Relaxed point defects in YZr2N3 (I4/mmm)

Each is one defect in a periodic cell, named by the atoms that it adds and removes. Nearby atoms may have rearranged, and its site needn't be the most stable one. Unless it was free, the lattice is the bulk crystal's, which may come from another functional.

One interstitial Co atom (CoN36Y12Zr24), relaxed in r2SCAN with the lattice free:
73
Lattice="-6.701 6.6485 0 -1.6929 -8.3284 6.9973 1.6929 8.3284 6.9973" pbc="T T T"
N -1.651 1.636 0.011
Y -6.693 6.608 0.092
Zr -4.554 5.021 2.331
N -3.42 0.042 2.395
Zr -1.661 1.733 2.366
N -3.285 3.269 2.395
N 0.045 3.31 2.4
N -6.625 6.875 2.435
Co -6.703 4.98 2.552
N -1.84 -1.682 4.631
N -1.661 1.649 4.61
N -5.043 1.663 4.61
Zr -6.72 3.331 4.625
N -4.865 4.994 4.631
N -1.641 4.997 4.603
Zr -6.686 6.629 4.625
N -4.994 8.323 4.611
Zr -3.356 -0.001 4.665
Zr -3.349 3.313 4.665
Zr 0.042 3.358 4.665
Zr -3.317 6.681 4.669
Y -1.675 -5.005 6.995
N -6.621 -3.339 6.951
N -3.339 -3.34 6.988
Y -5.003 -1.652 6.976
Y -1.668 -1.668 6.982
N -6.708 -0.02 7.011
N -3.345 0.004 6.99
N 0 -0.002 6.983
Y -1.671 1.65 6.996
Y -5.034 1.662 6.996
N -6.705 3.314 6.983
N -3.36 3.308 6.99
N 0.003 3.332 7.011
Y -5.037 4.98 6.982
Y -1.701 4.964 6.976
N -3.366 6.652 6.988
N -0.084 6.651 6.951
Y -5.03 8.316 6.995
Y -1.691 8.338 6.984
N -3.361 10.004 7.008
Y -5.02 11.681 7.089
Zr -3.238 -3.343 9.347
Zr -0.458 6.619 9.328
Zr -3.467 6.655 9.347
N -4.938 -1.584 9.389
N -1.66 -1.65 9.409
Zr -3.341 0.003 9.359
Zr -6.701 0.074 9.359
N -1.681 1.645 9.41
N -5.023 1.667 9.41
Zr -0.003 3.238 9.359
Zr -6.708 3.319 9.352
Zr -3.364 3.308 9.359
N -1.767 4.896 9.389
N -5.045 4.962 9.409
Zr -6.698 6.641 9.352
N -5.057 8.33 9.397
Zr -3.351 9.907 9.363
N -5.088 11.414 9.432
N -3.343 -0.003 11.605
N -6.707 3.321 11.643
N -3.362 3.314 11.605
N -0.018 3.317 11.608
N -6.699 6.64 11.643
N -3.37 6.643 11.6
Zr -1.646 -1.658 11.688
Zr -1.676 1.619 11.666
Zr -5.029 1.693 11.666
Zr -5.059 4.969 11.688
Zr -1.695 4.959 11.666
Zr -5.054 8.282 11.662
Y -3.321 3.302 13.981
